Relaxed structures: Cmce BaB2Se6(001) on I-42d MgGeP2(110)

3 cells of BaB2Se6(001) on 3 of MgGeP2(110), with [110] along [1-11]; the film is strained by +2.5% and −3.3% in the plane and +0.6% along its normal. The learned potential PET-MAD placed the film on the substrate, for up to three pairs of terminations. DFT then relaxed up to 6 Å on each side of the interface, with the rest of the substrate held and the rest of the film rigid, and the same atoms of each slab alone.

The interface (24 B, 12 Ba, 27 Ge, 27 Mg, 54 P and 72 Se atoms), relaxed in r2SCAN+rVV10:
216
Lattice="6.6733 0 0 1.495 19.3385 0 0 0 51.2" pbc="T T F"
P 4.838 3.839 6.806
P 3.112 10.285 6.806
P 1.386 16.732 6.806
P 2.571 0.843 7.178
P 0.845 7.289 7.178
P 5.792 13.735 7.178
Mg 5.187 6.226 7.483
Mg 3.461 12.672 7.483
Mg 1.735 19.118 7.483
Ge 2.943 3.086 7.609
Ge 1.217 9.532 7.609
Ge 6.164 15.979 7.609
Mg 5.795 3.228 9.116
P 1.49 4.101 9.062
Mg 4.069 9.674 9.116
P 6.437 10.548 9.062
Mg 2.343 16.12 9.116
P 4.711 16.994 9.062
Ge 1.638 6.43 9.194
Ge 6.585 12.876 9.194
Ge 4.859 19.322 9.194
P 5.569 0.72 9.379
P 3.842 7.166 9.379
P 2.116 13.612 9.379
P 2.239 0.699 11.122
P 7.186 7.145 11.122
P 5.46 13.591 11.122
Mg 2.468 3.22 11.265
P 4.855 4.115 11.347
Ge 4.971 6.443 11.276
Mg 7.415 9.666 11.265
P 3.129 10.561 11.347
Ge 3.245 12.889 11.276
Mg 5.689 16.112 11.265
P 1.403 17.007 11.347
Ge 1.519 19.335 11.276
P 5.698 0.903 13.168
P 3.972 7.349 13.168
P 2.246 13.795 13.168
Mg 3.337 0 13.29
Ge 5.81 3.223 13.29
Mg 1.611 6.446 13.29
Ge 4.084 9.669 13.29
Mg 6.558 12.892 13.29
Ge 2.358 16.115 13.29
P 1.349 3.932 13.413
P 6.296 10.378 13.413
P 4.57 16.824 13.413
P 4.686 3.932 15.199
P 2.96 10.378 15.199
P 7.907 16.824 15.199
Mg 0 0 15.321
Ge 2.474 3.223 15.321
Mg 4.947 6.446 15.321
Ge 0.748 9.669 15.321
Mg 3.221 12.892 15.321
Ge 5.695 16.115 15.321
P 2.361 0.903 15.444
P 0.635 7.349 15.444
P 5.582 13.795 15.444
P 1.498 4.126 17.23
P 6.445 10.572 17.23
P 4.719 17.018 17.23
Ge 3.337 0 17.353
Mg 5.81 3.223 17.353
Ge 1.611 6.446 17.353
Mg 4.084 9.669 17.353
Ge 6.558 12.892 17.353
Mg 2.358 16.115 17.353
P 5.549 0.709 17.475
P 3.823 7.155 17.475
P 2.096 13.601 17.475
P 7.155 7.189 19.223
P 2.194 0.681 19.292
Mg 2.455 3.206 19.348
P 5.442 13.6 19.298
Ge 4.969 6.423 19.356
Mg 0.78 9.718 19.379
Ge 3.227 12.871 19.398
Mg 5.652 16.138 19.4
Ge 8.143 19.295 19.386
P 4.809 4.106 19.468
P 3.168 10.547 19.518
P 1.365 16.968 19.524
P 5.655 0.876 21.287
Mg 1.667 6.545 21.348
P 4.066 7.307 21.28
Ge 5.764 3.199 21.383
P 1.259 4.057 21.447
Ge 4.195 9.624 21.414
P 2.281 13.734 21.356
Mg 6.536 12.981 21.545
Ge 2.329 16.062 21.461
Mg 3.242 0.131 21.569
P 6.385 10.444 21.589
P 4.492 16.941 21.567
Ge 2.594 2.987 22.907
Ge 1.124 9.242 22.935
Ge 5.839 15.79 22.982
Mg 5.242 6.309 23.306
Mg 1.588 19.241 23.341
P 4.702 3.8 23.353
P 3.197 10.128 23.428
P 7.925 16.672 23.439
Mg 3.327 12.682 23.471
P 0.893 7.194 23.633
P 2.312 1.016 23.806
P 5.629 13.786 23.838
Se 5.061 18.348 25.926
Se 1.778 12.271 26.003
Se 5.635 5.951 26.067
Se 5.074 2.555 26.228
Se 2.248 5.382 26.227
Se 1.159 9.152 26.511
Se 4.819 11.591 26.509
Se 1.474 18.33 26.506
Se 3.875 15.485 26.588
Ba 7.153 15.144 26.66
Ba 1.789 1.969 27.14
B 5.128 4.359 27.282
B 0.608 5.937 27.303
B 1.175 10.888 27.54
B 3.234 12.352 27.494
B 4.34 17.242 27.515
B 6.413 18.756 27.454
Ba 4.239 8.444 27.797
Se 3.4 4.793 28.241
Se 4.886 1.273 28.297
Se 0.854 7.675 28.37
Se 6.188 11.522 28.435
Se 2.842 18.221 28.443
Se 3.328 14.124 28.45
Se 6.668 4.482 28.654
Se 5.893 17.325 28.876
Se 2.607 11.057 29.012
Se 2.101 1.281 31.168
Se 4.823 7.727 31.168
Se 7.546 14.173 31.168
Se 5.662 1.752 31.64
Se 1.712 8.199 31.64
Se 4.435 14.645 31.64
Se 2.903 4.41 31.66
Se 5.626 10.857 31.66
Se 1.675 17.303 31.66
B 0.632 1.134 32.619
B 2.734 2.616 32.63
Ba 6.381 5.1 32.625
B 3.354 7.581 32.619
B 5.457 9.062 32.63
Ba 2.431 11.546 32.625
B 6.077 14.027 32.619
B 1.506 15.508 32.63
Ba 5.154 17.992 32.625
Se 4.379 2.002 33.606
Se 3.19 5.782 33.585
Se 7.102 8.448 33.606
Se 5.912 12.228 33.585
Se 3.151 14.894 33.606
Se 1.962 18.674 33.585
Se 1.266 2.466 34.085
Se 3.989 8.912 34.085
Se 6.712 15.359 34.085
Se 5.969 5.686 36.343
Se 2.018 12.133 36.343
Se 4.741 18.579 36.343
Se 5.17 2.559 36.843
Se 2.406 5.219 36.821
Se 1.22 9.005 36.843
Se 5.129 11.665 36.821
Se 3.943 15.451 36.843
Se 7.852 18.111 36.821
Ba 1.691 1.868 37.805
B 5.337 4.354 37.811
B 0.762 5.836 37.798
Ba 4.413 8.314 37.805
B 1.386 10.8 37.811
B 3.485 12.282 37.798
Ba 7.136 14.76 37.805
B 4.109 17.246 37.811
B 6.208 18.729 37.798
Se 4.882 1.183 38.769
Se 3.694 4.978 38.788
Se 0.931 7.629 38.769
Se 6.417 11.424 38.788
Se 3.654 14.076 38.769
Se 2.466 17.87 38.788
Se 6.805 4.502 39.263
Se 2.854 10.948 39.263
Se 5.577 17.394 39.263
Se 1.953 1.428 41.493
Se 4.676 7.874 41.493
Se 7.398 14.32 41.493
Se 5.487 1.577 42.083
Se 3.007 4.447 42.142
Se 1.537 8.024 42.083
Se 5.73 10.893 42.142
Se 4.26 14.47 42.083
Se 1.779 17.34 42.142
Ba 6.35 5.133 42.626
Ba 2.4 11.579 42.626
Ba 5.123 18.026 42.626
B 0.551 1.183 43.018
B 3.273 7.629 43.018
B 5.996 14.075 43.018
B 2.638 2.649 43.051
B 5.361 9.095 43.051
B 1.41 15.542 43.051
Se 4.167 1.785 44.037
Se 3.365 5.86 44.037
Se 6.89 8.232 44.037
Se 6.087 12.306 44.037
Se 2.939 14.678 44.037
Se 2.137 18.752 44.037
Se 1.092 2.618 44.398
Se 3.815 9.064 44.398
Se 6.537 15.51 44.398

The strained slab of Cmce BaB2Se6(001) alone (24 B, 12 Ba and 72 Se atoms), relaxed in r2SCAN+rVV10:
108
Lattice="6.6733 0 0 1.495 19.3385 0 0 0 32" pbc="T T F"
Se 5.793 5.816 6.843
Se 1.842 12.262 6.843
Se 4.565 18.708 6.844
Se 5.322 2.608 7.196
Se 2.207 5.003 7.183
Se 1.371 9.055 7.196
Se 4.928 11.449 7.183
Se 4.094 15.5 7.196
Se 7.652 17.895 7.183
B 5.257 4.381 8.224
B 0.669 5.841 8.186
B 1.306 10.827 8.224
B 3.391 12.287 8.186
B 4.029 17.273 8.224
B 6.115 18.733 8.186
Ba 1.664 1.893 8.576
Ba 4.386 8.339 8.576
Ba 7.109 14.786 8.576
Se 4.978 1.198 9.094
Se 3.518 4.796 9.147
Se 1.027 7.644 9.094
Se 6.24 11.242 9.147
Se 3.749 14.09 9.094
Se 2.29 17.688 9.147
Se 6.679 4.591 9.74
Se 2.728 11.037 9.739
Se 5.451 17.483 9.739
Se 2.117 1.257 11.953
Se 4.84 7.703 11.953
Se 7.563 14.149 11.953
Se 5.679 1.729 12.425
Se 2.92 4.387 12.445
Se 1.729 8.175 12.425
Se 5.642 10.833 12.445
Se 4.451 14.621 12.425
Se 1.692 17.279 12.445
B 0.649 1.111 13.404
B 2.751 2.592 13.415
Ba 6.398 5.076 13.411
B 3.371 7.557 13.404
B 5.473 9.038 13.415
Ba 2.448 11.523 13.411
B 6.094 14.003 13.404
B 1.523 15.484 13.415
Ba 5.17 17.969 13.411
Se 4.396 1.978 14.392
Se 3.206 5.758 14.37
Se 7.119 8.425 14.392
Se 5.929 12.204 14.37
Se 3.168 14.871 14.392
Se 1.979 18.65 14.37
Se 1.283 2.443 14.87
Se 4.006 8.889 14.87
Se 6.729 15.335 14.87
Se 5.985 5.663 17.128
Se 2.035 12.109 17.128
Se 4.758 18.555 17.128
Se 5.187 2.535 17.628
Se 2.423 5.195 17.606
Se 1.237 8.981 17.628
Se 5.146 11.641 17.606
Se 3.96 15.427 17.628
Se 7.868 18.087 17.606
Ba 1.707 1.844 18.59
B 5.353 4.33 18.597
B 0.779 5.812 18.584
Ba 4.43 8.29 18.59
B 1.403 10.776 18.597
B 3.502 12.259 18.584
Ba 7.153 14.736 18.59
B 4.126 17.222 18.597
B 6.225 18.705 18.584
Se 4.899 1.16 19.554
Se 3.711 4.954 19.574
Se 0.948 7.606 19.554
Se 6.434 11.401 19.574
Se 3.671 14.052 19.554
Se 2.483 17.847 19.574
Se 6.822 4.478 20.048
Se 2.871 10.924 20.048
Se 5.594 17.37 20.048
Se 1.97 1.404 22.279
Se 4.693 7.851 22.279
Se 7.415 14.297 22.279
Se 5.504 1.554 22.869
Se 3.024 4.424 22.928
Se 1.554 8 22.869
Se 5.746 10.87 22.928
Se 4.276 14.446 22.869
Se 1.796 17.316 22.928
Ba 6.367 5.11 23.411
Ba 2.417 11.556 23.411
Ba 5.139 18.002 23.411
B 0.568 1.159 23.803
B 2.655 2.626 23.836
B 3.29 7.606 23.803
B 5.378 9.072 23.836
B 6.013 14.052 23.803
B 1.427 15.518 23.836
Se 4.184 1.762 24.822
Se 3.381 5.836 24.823
Se 6.907 8.208 24.822
Se 6.104 12.282 24.823
Se 2.956 14.654 24.822
Se 2.154 18.729 24.823
Se 1.109 2.594 25.183
Se 3.831 9.04 25.183
Se 6.554 15.487 25.183
